Relaxed structures: AlZr on amorphous ZrO2

The learned potential PET-MAD made the oxide and the electrode by melting and quenching. DFT then relaxed the atoms toward forces of 0.1 eV/Å.

A periodic stack of oxide and electrode (Al31O84Zr72), relaxed in r2SCAN:
187
Lattice="10.5 0 0 0 10.5 0 0 0 25.7098" pbc="T T T"
Zr 2.951 2.317 0.157
Zr 0.845 5.92 0.379
O 7.924 7.61 0.731
Zr 9.195 9.343 0.742
Zr 9.825 2.241 0.944
O 3.195 0.334 1.057
Zr 6.46 0.951 1.065
O 0.44 4.026 1.07
O 4.821 7.988 1.161
O 4.913 2.547 1.292
O 0.03 7.722 1.253
O 0.001 0.313 1.439
O 7.672 2.678 1.447
O 4.61 5.454 1.627
Zr 6.357 4.235 1.77
O 7.436 9.778 1.806
O 2.247 2.384 2.144
O 1.89 5.851 2.211
O 2.401 8.624 2.22
Zr 6.751 7.857 2.339
Zr 1.723 0.027 2.548
O 7.305 5.814 2.699
Zr 3.625 7.006 2.655
O 5.64 0.791 3.02
O 10.01 2.514 3.015
Zr 1.018 3.983 3.166
Zr 0.67 7.472 3.221
Zr 4.086 2.28 3.33
O 10.148 5.607 3.354
O 5.644 3.686 3.659
O 5.23 7.493 3.789
O 0.323 9.472 3.75
O 8.043 8.072 3.92
O 2.758 0.705 4.131
O 8.346 0.536 4.196
O 2.852 3.823 4.183
O 2.366 7.119 4.357
Zr 8.507 6.04 4.487
Zr 6.384 0.551 4.947
Zr 9.213 2.299 4.981
O 8.201 4.12 4.991
O 0.454 3.53 5.159
O 10.257 7.412 5.154
Zr 9.234 9.403 5.237
O 4.758 1.911 5.356
O 4.815 9.731 5.49
Zr 6.046 3.773 5.738
O 6.585 5.95 5.75
Zr 5.463 7.801 5.882
O 7.263 2.082 5.954
O 7.245 9.53 6.111
Zr 3.23 0.364 6.173
O 9.934 0.748 6.236
Zr 2.301 3.742 6.194
Zr 1.654 7.335 6.282
O 4.248 4.368 6.584
O 3.808 7.1 6.635
O 2.142 9.277 6.721
O 2.188 1.914 6.76
O 1.652 5.47 7.142
Zr 7.463 6.168 7.737
Al 10.007 0.374 7.991
Al 9.841 8.112 7.979
Zr 7.289 9.169 8.171
Zr 3.841 5.769 8.293
Zr 2.001 8.867 8.894
Al 5.969 3.764 9.089
Zr 0.733 5.782 9.119
Al 1.795 1.005 9.584
Al 8.46 4.419 9.596
Al 2.301 3.517 9.732
Al 4.698 8.637 9.713
Zr 7.66 1.485 9.768
Zr 4.677 0.998 10.004
Al 8.717 7.3 10.095
Zr 6.161 6.314 10.555
Zr 9.913 9.98 10.602
Zr 10.192 2.636 10.882
Al 6.949 9.444 10.972
Al 4.301 4.272 11.086
Al 3.184 6.895 11.108
Al 0.515 7.388 11.593
Zr 2.483 9.852 11.819
Al 9.294 5.266 11.906
Zr 6.864 3.513 12.193
Zr 2.796 2.205 12.281
Zr 1.568 4.774 12.513
Zr 8.133 0.664 12.922
Al 5.265 1.088 12.908
Zr 7.861 7.539 12.886
Zr 5.053 8.643 12.922
Al 0.414 1.023 13.209
Zr 4.702 5.72 13.505
Al 10.219 9.116 13.49
Al 9.467 3.255 13.838
Zr 2.23 7.7 13.897
Zr 9.992 6.403 14.647
Al 7.371 4.963 14.759
Zr 3.217 0.145 14.923
Zr 4.253 3.205 14.861
Al 6.954 2.31 14.959
Al 1.419 2.595 15.036
Al 6.189 10.272 15.148
Al 2.072 5.279 15.244
Al 6.271 7.268 15.284
Al 8.406 8.802 15.534
Zr 9.31 1.023 15.984
Al 0.647 9.282 16.072
Al 3.788 7.138 16.195
Zr 10.31 3.912 17.066
Al 8.204 6.163 17.113
Zr 5.465 5.059 17.196
Zr 5.006 1.563 17.304
Al 2.651 3.91 17.284
Al 7.644 3.26 17.399
Zr 0.987 6.755 17.528
Al 2.948 9.193 17.485
Zr 1.769 1.198 17.66
Zr 6.015 8.758 17.668
Zr 9.192 8.932 18.322
O 6.112 3.075 18.407
Al 9.59 1.635 18.717
O 5.759 0.104 18.769
O 3.562 1.826 19.087
O 4.994 5.315 19.25
O 1.952 6.071 19.282
Zr 3.708 7.058 19.366
O 0.156 7.813 19.361
O 7.285 8.609 19.415
O 0.65 1.115 19.6
Zr 6.857 6.485 19.822
O 8.358 1.827 20.049
Zr 4.038 10.469 20.033
Zr 1.16 9.588 20.088
Zr 4.943 3.401 20.202
Zr 7.271 0.155 20.316
O 8.772 5.952 20.335
Zr 8.676 3.891 20.422
O 9.339 9.733 20.434
O 2.984 8.695 20.471
Zr 1.551 2.658 20.689
Zr 0.418 6.234 20.653
O 3.041 3.984 20.783
O 5.641 1.528 20.889
O 5.245 7.173 20.857
O 6.623 4.412 20.994
O 2.504 0.805 21.396
O 0.069 4.269 21.357
O 5.188 9.836 21.825
O 2.308 6.329 21.973
O 1.029 9.267 22.24
O 7.572 0.24 22.43
O 8.447 3.193 22.441
Zr 9.319 9.195 22.395
O 4.677 3.13 22.499
O 10.25 7.139 22.491
Zr 5.432 7.956 22.638
O 7.528 8.078 22.572
O 1.632 2.823 22.749
Zr 2.898 4.506 22.906
O 10.082 0.624 23.024
Zr 5.217 1.11 22.981
O 7.929 5.486 23.229
O 4.764 5.612 23.217
Zr 6.366 4.183 23.266
Zr 1.596 0.617 23.41
Zr 1.716 7.659 23.434
Zr 9.791 4.606 23.502
O 3.732 8.4 23.618
Zr 8.47 1.581 23.715
O 1.204 5.355 24.026
O 3.525 1.122 24.132
O 6.502 2.248 24.081
Zr 8.006 7.126 24.467
O 9.238 8.825 24.508
O 5.983 7.358 24.58
O 1.78 9.479 24.7
O 9.399 3.127 24.783
O 3.391 4.143 24.972
O 9.536 5.89 25.126
O 1.163 1.756 25.224
Zr 4.583 6.016 25.349
O 5.498 10.406 25.265
O 6.269 4.748 25.373
O 2.631 6.959 25.435
O 8.442 0.751 25.64
Zr 3.715 9.293 25.592

A periodic stack of oxide and electrode (Al31O84Zr72), relaxed in r2SCAN:
187
Lattice="10.5 0 0 0 10.5 0 0 0 26.4386" pbc="T T T"
O 8.636 7.243 0.033
O 3.129 9.566 0.324
Zr 7.125 0.947 0.421
Zr 1.977 3.6 0.548
Zr 7.136 5.693 0.535
Zr 9.309 3.239 1.001
O 3.3 7.091 1.168
O 2.771 1.829 1.273
O 0.42 4.823 1.283
O 5.269 1.291 1.578
Zr 8.992 8.783 1.55
O 0.367 2.302 1.693
Zr 1.861 8.734 1.724
O 3.448 4.234 1.775
O 0.185 7.304 1.798
O 7.887 2.147 1.937
O 8.442 4.866 2.059
O 7.596 10.162 2.147
O 5.892 5.413 2.221
O 0.12 9.9 2.155
Zr 3.989 2.386 2.888
Zr 3.868 6.079 2.921
O 8.192 7.438 2.898
O 2.625 10.334 2.894
Zr 10.252 5.85 3.167
Zr 0.679 1.014 3.314
O 5.116 7.794 3.471
O 2.572 7.877 3.542
O 1.709 5.398 3.622
Zr 7.111 4.653 3.702
Zr 7.554 0.943 3.781
O 2.058 2.448 3.828
O 6.333 2.756 3.939
Zr 4.07 9.499 4.09
O 9.454 1.767 4.215
O 4.177 3.96 4.215
O 6.043 10.031 4.267
Zr 7.012 8.177 4.436
O 9.116 4.797 4.581
O 8.53 9.706 4.579
O 10.477 7.222 4.672
O 4.105 1.124 4.751
O 6.556 6.101 4.904
Zr 2.283 4.047 5.13
O 0.842 10.426 5.162
O 3.603 6.077 5.255
Zr 1.953 7.277 5.478
Zr 5.331 2.517 5.919
O 3.181 9.145 5.901
O 7.255 1.599 5.956
Zr 9.761 9.385 6.136
Zr 2.426 0.816 6.221
O 0.905 2.613 6.2
Zr 9.319 2.638 6.243
O 1.131 5.372 6.255
O 8.348 7.704 6.259
O 5.854 8.204 6.424
Zr 9.691 6.099 6.459
O 3.324 2.871 6.575
Zr 5.176 6.237 6.589
O 5.858 4.3 6.721
O 0.526 7.901 6.928
O 9.397 0.715 7.032
O 8.626 4.424 7.043
Al 7.251 8.258 7.745
Zr 4.057 8.747 7.894
Zr 7.362 0.868 7.965
Zr 1.792 3.003 8.139
Zr 7.081 4.125 8.434
Al 10.339 0.467 8.674
Al 4.857 1.974 9.025
Zr 0.937 8.118 8.958
Al 3.521 6.117 9.188
Al 9.523 2.848 9.363
Al 9.024 6.566 9.428
Zr 2.579 0.249 9.456
Al 0.679 4.969 9.884
Zr 6.238 6.896 10.085
Al 5.454 9.964 10.126
Zr 8.456 9.312 10.347
Zr 2.583 2.616 10.944
Al 5.277 4.214 10.92
Zr 7.051 1.796 11.196
Zr 8.556 4.533 11.415
Al 0.728 9.722 11.504
Al 10.041 1.566 11.58
Zr 3.22 8.332 11.562
Al 2.754 5.406 11.664
Zr 0.193 6.858 11.91
Al 3.969 0.602 12.534
Al 7.981 7.192 12.583
Al 0.798 3.951 12.843
Zr 5.121 6.574 12.902
Zr 6.227 9.378 12.86
Zr 8.846 10.1 13.523
Zr 3.855 3.427 13.555
Zr 6.783 4.503 13.563
Al 8.837 2.589 13.681
Al 6.243 1.613 13.914
Zr 1.253 1.023 14.003
Zr 0.713 8.566 14.156
Zr 2.099 6.15 14.387
Zr 9.512 5.286 14.671
Zr 4.074 8.616 14.858
Zr 7.268 7.508 15.266
Al 1.686 3.573 15.425
Al 4.723 5.51 15.424
Zr 4.044 1.318 15.835
Al 6.579 10.274 15.781
Al 9.709 2.433 16.204
Zr 6.811 3.392 16.288
Al 1.955 9.789 16.36
Al 10.217 7.489 16.658
Al 2.674 6.996 17.104
Al 1.527 1.702 17.349
Zr 9.666 10.21 17.305
Al 8.21 5.892 17.522
Zr 0.45 4.868 17.627
Al 5.322 6.708 17.639
Zr 3.501 4.111 17.709
Al 7.23 8.502 17.798
Zr 4.461 9.48 17.92
Al 5.642 1.838 18.495
Al 8.211 3.345 18.599
Al 1.597 9.206 18.836
O 8.271 9.459 18.973
O 5.468 0.194 19.301
O 0.834 4.742 19.611
Zr 9.614 7.925 19.64
O 3.457 4.309 19.849
O 1.146 7.671 19.854
O 5.651 2.61 20.221
Zr 2.41 6.132 20.265
O 8.551 3.37 20.385
Zr 6.625 9.458 20.487
O 9.422 6.299 20.94
O 7.56 0.666 21.272
Zr 10.236 4.398 21.278
O 6.416 7.607 21.269
Zr 2.919 10.052 21.29
Zr 3.996 3.083 21.352
O 8.92 8.829 21.489
O 2.702 1.546 21.671
Zr 7.1 2.65 21.692
O 4.852 9.888 21.827
O 3.704 6.512 21.893
O 1.349 5.565 21.959
O 1.744 8.985 22.355
O 5.906 4.404 22.521
O 0.431 3.054 22.729
Zr 5.579 6.603 22.724
Zr 8.96 0.015 22.789
Zr 9.203 7.011 22.825
O 5.316 2.018 22.85
O 9.11 4.865 23.004
O 3.153 3.771 23.114
O 8.388 2.078 23.172
Zr 5.258 0.075 23.736
O 0.387 0.463 23.665
Zr 2.449 5.92 23.684
Zr 1.915 2.077 23.8
O 7.482 6.871 23.8
O 7.238 10.143 23.772
O 5.336 8.291 24.015
O 9.394 8.835 23.989
O 0.38 6.862 24.087
O 3.228 0.404 24.334
Zr 9.488 3.33 24.323
Zr 1.007 9.012 24.282
Zr 5.059 3.646 24.443
O 4.414 5.701 24.443
O 2.741 7.787 24.533
Zr 7.3 8.483 25.107
O 5.683 1.694 25.345
O 0.7 2.745 25.351
O 3.333 2.803 25.425
O 1.776 5.237 25.554
O 6.375 4.351 25.789
O 9.179 4.77 25.845
O 8.517 2.176 25.884
Zr 4.216 8.003 25.9
O 5.523 9.828 25.875
O 0.747 8.458 26.239
Zr 0.144 6.36 26.254
O 8.285 9.83 26.294
Zr 3.981 0.933 26.409
O 6.087 7.312 26.426

A periodic stack of oxide and electrode (Al31O84Zr72), relaxed in r2SCAN:
187
Lattice="10.5 0 0 0 10.5 0 0 0 25.5236" pbc="T T T"
O 2.824 2.071 0.021
O 1.952 8.246 0.072
Zr 7.285 2.052 0.188
Zr 4.28 4.248 0.294
O 8.893 3.424 0.45
O 5.816 5.468 0.644
O 2.937 5.729 0.799
O 8.46 0.495 0.938
O 0.756 0.799 0.886
O 5.98 0.294 0.995
O 10.073 8.896 0.992
O 1.213 3.477 1.296
O 0.41 6.206 1.343
O 3.405 10.217 1.381
O 5.139 8.165 1.543
O 8.19 5.729 1.592
Zr 3.122 8.069 1.614
O 6.724 3.107 1.861
O 7.641 8.393 1.875
Zr 2.314 1.811 2.11
O 3.894 3.471 2.203
Zr 9.912 0.1 2.334
Zr 6.423 6.739 2.257
Zr 9.498 7.334 2.279
Zr 8.616 3.775 2.483
Zr 1.668 4.955 2.633
Zr 5.303 10.119 2.783
O 9.616 2.134 3.004
O 2.235 6.974 3.021
O 1.283 0.504 3.424
O 10.128 5.053 3.431
O 3.973 1.154 3.487
Zr 5.445 2.849 3.499
O 10.08 8.809 3.572
O 6.486 1.13 3.739
O 1.64 3.032 3.715
O 3.727 8.975 3.65
O 5.29 6.588 3.918
O 8.019 6.821 3.943
O 7.246 3.951 4.219
O 6.287 9.289 4.439
O 9.305 0.396 4.792
O 2.628 5.245 4.774
Zr 2.792 10.384 4.847
Zr 0.283 2.055 4.873
Zr 3.271 7.153 4.85
Zr 9.217 5.415 5.222
O 4.678 3.457 5.287
Zr 6.618 7.557 5.435
O 1.897 8.594 5.383
Zr 7.406 0.263 5.454
Zr 10.349 9.139 5.601
O 9.567 3.449 5.753
O 10.308 7.063 5.766
O 1.092 0.384 5.952
O 4.727 7.54 6.245
O 8.22 8.849 6.166
Zr 6.326 3.898 6.343
O 7.423 5.693 6.298
O 6.9 1.976 6.433
O 1.65 2.782 6.509
O 3.71 0.27 6.572
Zr 2.97 4.368 6.588
Al 0.634 6.339 7.214
O 4.838 4.949 7.431
Zr 10.427 3.684 7.705
Zr 1.969 1.108 7.859
Al 4.813 10.136 7.902
Al 7.808 6.136 8.049
Zr 4.896 7.238 8.322
Zr 7.821 9.015 8.291
Zr 6.92 1.508 8.486
Al 9.703 0.876 8.558
Al 0.408 8.982 9.101
Zr 5.122 4.217 9.421
Zr 2.203 6.322 9.493
Al 2.28 3.433 9.598
Al 8.007 3.948 9.579
Al 4.219 1.38 9.921
Zr 9.834 6.298 9.9
Al 3.186 9.162 9.852
Al 6.858 6.447 10.454
Al 5.99 9.591 10.567
Zr 10.281 2.821 10.829
Al 1.574 0.59 10.99
Zr 9.11 10.345 11.17
Zr 6.543 2.051 11.531
Zr 4.246 7.076 11.521
Al 1.229 5.347 11.922
Zr 1.141 8.249 11.86
Al 8.618 7.782 11.973
Zr 3.203 2.949 12.247
Zr 8.377 4.687 12.406
Al 5.498 4.668 12.51
Zr 3.875 10.379 12.652
Al 8.86 1.798 13.229
Zr 6.802 9.898 13.422
Al 0.552 3.635 13.623
Al 6.866 6.863 13.567
Zr 1.092 0.791 13.928
Al 9.58 9.313 13.947
Al 4.621 7.908 14.098
Zr 3.081 5.308 14.206
Zr 9.985 6.47 14.259
Zr 6.305 2.587 14.394
Zr 1.782 8.225 14.782
Al 3.599 1.792 14.993
Al 9.031 3.89 15.214
Al 8.209 0.694 15.608
Al 6.371 5.25 15.639
Al 4.024 9.674 15.853
Al 1.489 2.98 16.037
Zr 6.827 8.46 16.342
Al 4.161 6.874 16.48
Zr 1.232 5.682 16.715
Zr 9.752 8.791 16.894
Zr 5.543 1.108 17.032
Zr 4.16 3.954 17.022
Al 8.75 6.05 16.954
Al 10.22 1.303 17.189
Zr 7.612 3.199 17.485
Al 2.057 8.469 17.486
Zr 2.53 0.918 17.667
Al 7.988 0.301 18.148
O 1.74 6.919 18.397
Zr 6.216 5.971 18.465
O 4.517 0.937 18.908
O 2.392 9.544 18.897
O 4.629 4.41 19.013
Zr 0.75 3.359 19.095
O 10.098 8.424 19.122
Zr 4.593 9.251 19.073
O 7.203 3.905 19.363
Zr 3.214 5.863 19.543
Zr 0.392 10.295 19.732
Zr 0.227 6.508 19.812
O 4.782 7.237 19.76
O 1.68 1.6 19.886
Zr 5.535 2.626 19.925
O 9.792 4.606 19.937
Zr 8.06 8.502 20.137
O 6.26 9.49 20.206
O 7.165 6.475 20.265
O 1.737 4.659 20.496
O 1.877 7.31 20.825
O 9.112 10.212 21.006
Zr 8.158 4.564 21.167
O 3.843 9.854 21.177
O 3.932 2.723 21.326
O 9.422 7.092 21.275
O 6.388 1.382 21.442
O 4.023 5.506 21.45
O 1.263 10.036 21.542
O 6.185 4.079 21.589
Zr 2.681 1.058 21.815
Zr 5.702 6.506 21.789
O 8.883 2.871 21.99
O 7.23 8.427 22.172
Zr 5.622 9.869 22.227
Zr 2.471 8.319 22.41
Zr 2.619 4.447 22.509
Zr 8.779 1 22.572
O 4.582 7.964 22.558
O 7.526 5.84 22.847
O 1.827 2.487 22.928
Zr 5.627 2.69 23.026
O 4.422 0.966 23.11
Zr 8.887 7.578 23.216
O 2.472 6.429 23.328
O 0.491 8.066 23.545
O 4.205 4.138 23.774
O 7.209 1.043 23.853
O 10.291 1.135 23.941
O 2.408 10.14 23.876
O 8.914 9.494 24.072
O 1.288 4.452 24.238
O 7.018 3.646 24.259
O 9.64 5.988 24.374
O 5.602 9.525 24.367
Zr 0.496 9.754 24.81
Zr 0.964 2.588 24.885
Zr 1.131 6.389 24.901
O 7.522 7.4 24.906
Zr 7.823 5.29 25.025
Zr 4.229 0.424 25.12
O 5.236 2.279 25.22
Zr 7.332 9.327 25.499

A periodic stack of oxide and electrode (Al31O84Zr72), relaxed in r2SCAN:
187
Lattice="10.5 0 0 0 10.5 0 0 0 25.9625" pbc="T T T"
Zr 0.519 7.242 0.129
O 8.754 2.843 0.227
Zr 7.794 5.45 0.157
O 8.213 0.073 0.313
Zr 6.865 1.84 0.279
Zr 4.095 6.492 0.345
Zr 4.075 9.955 0.42
O 2.24 5.998 0.827
O 10.49 1.216 1.344
O 8.249 7.304 1.276
O 5.179 1.159 1.397
O 0.397 3.823 1.351
O 3.549 8.234 1.508
O 0.112 9.069 1.469
O 2.734 0.437 1.595
O 5.912 9.103 1.671
O 3.04 3.692 1.883
O 7.98 4.582 2.035
O 5.17 6.153 2.078
O 0.211 6.548 2.073
Zr 9.318 2.787 2.33
O 7.524 1.73 2.395
Zr 1.589 4.952 2.577
Zr 0.991 0.148 2.716
Zr 3.794 2.1 2.683
Zr 6.575 10.445 2.992
Zr 9.37 7.763 3.057
Zr 6.488 5.083 3.312
Zr 4.406 7.765 3.319
O 8.351 9.608 3.404
O 5.305 3.465 3.485
O 10.058 1.402 3.815
O 2.181 1.481 3.849
O 10.302 3.994 3.814
O 2.782 6.517 3.902
O 5.147 0.964 4.071
O 7.871 6.575 4.091
O 0.329 9.222 4.157
O 2.341 4.055 4.428
O 5.79 8.871 4.439
O 3.14 9.033 4.381
O 10.392 6.703 4.658
O 7.568 3.978 4.815
O 5.309 6.187 4.778
Zr 0.926 2.63 5.098
Zr 1.573 7.856 5.09
Zr 6.16 2.456 5.177
Zr 9.255 10.426 5.295
Zr 9.207 5.188 5.351
Zr 3.549 5.142 5.559
O 7.626 1.034 5.684
Zr 6.711 7.535 5.813
O 8.487 8.624 5.873
O 4.747 3.587 6.07
Zr 4.264 9.815 6.095
O 0.313 0.971 6.158
O 0.018 4.054 6.449
O 5.192 1.099 6.602
O 2.026 6.21 6.553
O 4.495 7.802 6.806
O 8.383 6.195 6.932
Zr 1.383 0.037 7.612
Zr 3.874 2.423 7.592
Zr 6.819 0.701 7.859
Zr 1.419 4.501 7.937
Zr 8.99 8.398 7.892
Zr 2.622 7.641 8.046
Al 7.599 6.049 8.644
Zr 5.653 8.221 8.561
Al 6.955 3.388 8.938
Al 3.989 4.752 9.187
Al 9.405 0.364 9.497
Al 2.06 1.875 9.567
Al 0.753 8.825 9.91
Al 10.323 3.059 10.089
Zr 3.646 9.957 10.097
Al 5.115 2.097 10.288
Al 6.926 10.09 10.37
Zr 0.54 5.935 10.652
Al 8.511 4.748 11.008
Zr 3.17 6.693 10.965
Zr 8.564 7.712 10.951
Zr 5.802 5.064 11.328
Al 5.652 8.087 11.32
Zr 7.969 1.976 11.527
Zr 2.715 3.507 11.739
Zr 0.728 0.85 11.896
Zr 1.023 8.253 12.703
Al 5.333 2.61 12.816
Al 10.306 3.593 12.784
Al 9.064 9.886 12.97
Al 9.564 6.138 13.141
Zr 6.333 10.219 13.18
Zr 3.356 0.367 13.346
Al 7.024 7.18 13.332
Zr 4.079 7.605 13.538
Al 1.724 5.599 13.592
Zr 7.427 4.263 13.949
Al 9.205 1.738 14.508
Zr 4.322 4.693 14.598
Al 0.74 10.304 14.61
Zr 1.738 2.673 14.843
Zr 9.306 7.9 15.361
Al 4.806 9.584 15.416
Zr 5.481 1.838 15.522
Zr 9.871 4.701 15.734
Zr 2.254 7.961 15.723
Zr 6.178 7.266 15.915
Al 7.574 10.341 15.859
Al 2.757 0.353 16.421
Al 1.963 5.094 16.39
Al 6.247 4.349 16.668
Al 3.701 3.377 17.124
Zr 8.274 2.395 17.322
Al 4.096 6.122 17.359
Zr 10.39 10.342 17.378
Al 0.775 2.742 17.627
Al 8.127 5.854 17.581
Al 0.245 6.844 17.598
Al 7.953 8.706 17.753
Zr 4.873 8.854 18.203
Al 4.353 1.246 18.373
O 7.559 2.301 19.312
O 5.524 0.312 19.444
O 1.264 3.185 19.421
O 7.667 5.975 19.368
O 0.523 9.889 19.409
O 0.416 6.774 19.477
O 3.073 1.146 19.742
Zr 7.649 0.306 19.851
O 3.057 8.223 19.912
Zr 7.087 4.089 20.026
Zr 0.871 1.25 20.228
O 5.077 4.42 20.227
O 5.452 8.257 20.166
Zr 0.498 4.888 20.255
Zr 4.266 6.43 20.486
Zr 7.369 7.595 20.513
Zr 1.171 8.429 20.518
Zr 3.435 3.094 20.697
O 9.132 4.333 20.776
O 2.571 5.134 20.811
Zr 4.067 9.986 20.831
O 9.491 1.266 20.971
O 8.421 9.236 21.095
O 2.166 9.956 21.728
O 1.748 2.409 21.835
O 5.958 6.465 21.774
O 6.894 0.712 21.884
O 4.207 1.37 22.02
O 7.14 3.646 22.139
O 8.61 6.895 22.078
O 0.472 5.303 22.284
O 3.424 7.096 22.407
O 0.537 8.285 22.47
O 3.88 3.847 22.636
Zr 8.518 1.702 22.694
Zr 8.865 4.976 22.738
O 4.774 9.243 22.652
Zr 9.107 8.671 23.019
Zr 2.387 5.366 23.11
Zr 5.486 0.576 23.46
O 9.544 3.248 23.571
Zr 5.485 7.344 23.581
Zr 2.452 8.75 23.592
O 9.354 0.146 23.675
Zr 2.668 2.033 23.683
O 7.122 8.578 23.805
Zr 5.713 3.891 23.867
O 7.308 5.322 24.062
O 7.012 1.95 24.161
O 3.319 0.108 24.399
O 1.922 3.864 24.446
O 4.453 5.572 24.401
O 1.749 6.821 24.4
O 4.591 2.262 24.52
O 0.915 1.531 24.813
O 4.053 8.165 24.97
O 9.373 8.383 25.092
O 1.325 9.149 25.237
O 9.751 5.525 25.336
O 5.863 10.318 25.341
Zr 0.131 3.386 25.372
O 6.239 6.959 25.654
Zr 10.249 10.443 25.69
O 6.276 3.873 25.926
Zr 7.362 8.743 25.951

A periodic stack of oxide and electrode (Al31O84Zr72), relaxed in r2SCAN:
187
Lattice="10.5 0 0 0 10.5 0 0 0 26.022" pbc="T T T"
Zr 1.917 2.459 0.131
Zr 2.06 7.907 0.145
Zr 9.695 0.274 0.281
Zr 7.297 2.884 0.416
Zr 9.56 5.598 0.547
O 3.038 4.141 0.581
O 0.839 9.441 0.828
O 0.553 3.908 1.048
O 0.765 6.574 1.02
O 3.419 9.226 1.017
O 6.044 9.622 1.147
O 3.221 1.28 1.232
O 6.121 6.983 1.218
O 3.415 6.634 1.264
O 5.803 4.302 1.361
O 8.438 1.469 1.469
O 0.614 1.411 1.565
O 8.455 4.183 1.698
O 5.931 1.687 1.804
O 8.71 9.501 1.94
Zr 2.016 5.172 2.146
O 8.734 6.674 2.161
Zr 2.085 10.411 2.206
Zr 4.761 8.113 2.259
Zr 9.977 2.864 2.654
Zr 6.953 5.669 2.698
Zr 7.277 0.245 2.753
O 3.47 4.161 3.246
Zr 5.074 2.872 3.382
O 0.208 4.651 3.398
Zr 9.173 8.162 3.467
O 3.192 9.19 3.526
O 0.475 9.498 3.525
O 5.161 6.509 3.614
O 5.879 9.064 3.719
O 3.543 1.288 3.811
O 2.151 6.49 3.813
O 8.778 1.647 3.901
O 6.645 4.082 4.004
O 0.819 2.071 4.124
O 6.097 1.062 4.4
O 7.687 6.804 4.431
O 8.357 9.726 4.575
Zr 10.252 0.473 4.827
Zr 4.49 10.257 4.885
O 10.416 7.478 4.985
Zr 1.817 8.332 4.973
Zr 3.66 5.496 5.066
Zr 0.448 5.51 5.263
Zr 2.524 2.324 5.392
O 4.419 3.302 5.451
O 1.991 4.291 5.501
Zr 6.148 7.616 5.513
O 3.956 7.891 5.582
O 1.65 10.444 5.605
Zr 7.441 0.643 6.121
Zr 7.288 4.505 6.133
O 5.5 5.714 6.107
O 9.368 4.597 6.167
O 6.026 9.575 6.313
O 3.936 0.933 6.468
O 7.001 2.564 6.485
O 9.443 0.73 6.65
O 1.766 2.134 7.239
Al 3.348 7.877 7.349
Zr 5.182 2.304 7.534
Zr 2.267 0.042 7.722
Al 9.62 4.969 7.987
Zr 4.862 5.416 8.158
Al 2.083 5.861 8.335
Al 7.701 6.926 8.334
Al 9.354 0.361 8.451
Zr 6.175 9.379 8.527
Zr 0.106 8.036 8.703
Zr 2.221 3.003 9.041
Zr 7.352 4.396 9.628
Al 9.668 2.732 9.781
Al 4.002 0.636 9.994
Zr 3.073 8.234 10.048
Al 4.822 3.261 10.198
Zr 7.099 1.406 10.284
Al 5.625 6.935 10.32
Zr 0.803 0.249 10.498
Zr 0.243 5.356 10.543
Al 8.672 9.378 10.531
Zr 3.24 5.327 11.388
Al 0.536 8.041 11.512
Al 1.154 2.85 11.642
Zr 8.159 6.825 11.578
Zr 6.051 9.543 11.741
Al 6.026 4.814 12.337
Al 2.825 9.874 12.343
Al 9.06 0.906 12.379
Zr 8.823 3.706 12.496
Zr 3.842 2.238 12.723
Zr 4.84 7.557 12.957
Al 10.112 6.134 13.327
Al 6.564 1.223 13.43
Al 1.61 4.292 13.685
Zr 9.25 8.941 13.71
Zr 2.134 7.333 13.908
Zr 0.95 1.217 14.025
Al 6.861 3.472 14.57
Zr 4.341 5.053 14.771
Zr 7.518 6.372 14.764
Zr 3.806 10.294 14.823
Al 6.569 9.407 14.928
Al 9.468 4.111 15.356
Zr 8.739 1.149 15.462
Al 2.956 2.632 15.491
Al 4.643 7.647 15.647
Al 10.439 7.08 15.757
Al 0.816 9.535 15.867
Al 1.708 5.22 16.252
Zr 5.394 1.737 16.45
Al 8.484 8.546 16.618
Al 6.445 4.422 16.841
Al 0.65 2.689 16.864
Zr 2.515 7.743 17.463
Al 4.863 9.525 17.538
Zr 2.559 0.646 17.562
Al 7.326 0.105 17.698
Zr 8.91 5.745 17.848
Zr 6.011 6.921 17.982
Zr 3.608 3.981 18.055
O 4.641 5.494 19.341
O 7.813 0.321 19.401
O 10.143 6.528 19.42
O 2.321 7.454 19.535
O 8.469 4.57 19.57
O 2.899 0.696 19.709
Zr 5.019 1.568 19.811
O 1.597 4.422 19.844
O 3.701 3.108 20.047
O 6.68 7.059 20.022
Zr 1.663 2.331 20.136
Zr 6.558 4.848 20.107
Zr 6.92 9.057 20.235
O 10.112 2.525 20.306
Zr 3.246 9.182 20.38
O 5.154 10.055 20.421
O 6.694 2.712 20.46
Zr 10.174 4.782 20.638
Zr 3.048 5.802 20.693
Zr 8.372 1.567 20.935
Zr 0.031 7.845 20.929
O 8.783 8.754 21.036
O 1.242 9.484 20.977
O 3.949 7.413 21.693
O 1.244 6.371 21.751
O 7.305 0.084 21.944
O 9.219 6.18 21.944
O 1.807 1.692 22.21
O 4.979 2.164 22.349
O 6.666 4.976 22.288
O 0.184 3.986 22.415
O 2.966 4.641 22.394
O 3.337 9.811 22.417
O 9.847 0.682 22.499
O 8.291 2.729 22.715
Zr 8.596 9.5 23.04
Zr 1.399 10.184 22.998
O 10.469 8.639 23.081
Zr 3.315 2.758 23.175
Zr 6.399 3.198 23.33
O 7.345 7.902 23.43
Zr 1.308 5.37 23.534
Zr 10.17 2.39 23.609
Zr 8.081 5.99 23.554
Zr 3.991 8.192 23.59
O 1.526 3.43 24.395
O 4.674 4.016 24.376
O 2.32 9.002 24.489
O 10.025 5.43 24.564
O 2.664 6.534 24.614
O 5.214 9.529 24.677
O 0.668 0.85 24.807
O 3.379 1.535 24.814
O 5.286 6.949 24.799
O 7.339 4.349 24.913
O 6.205 1.798 25.106
O 8.355 9.775 25.125
O 9.132 2.268 25.354
O 8.229 6.828 25.567
Zr 6.771 8.266 25.591
Zr 4.656 5.297 25.921
Zr 4.822 0.573 25.987
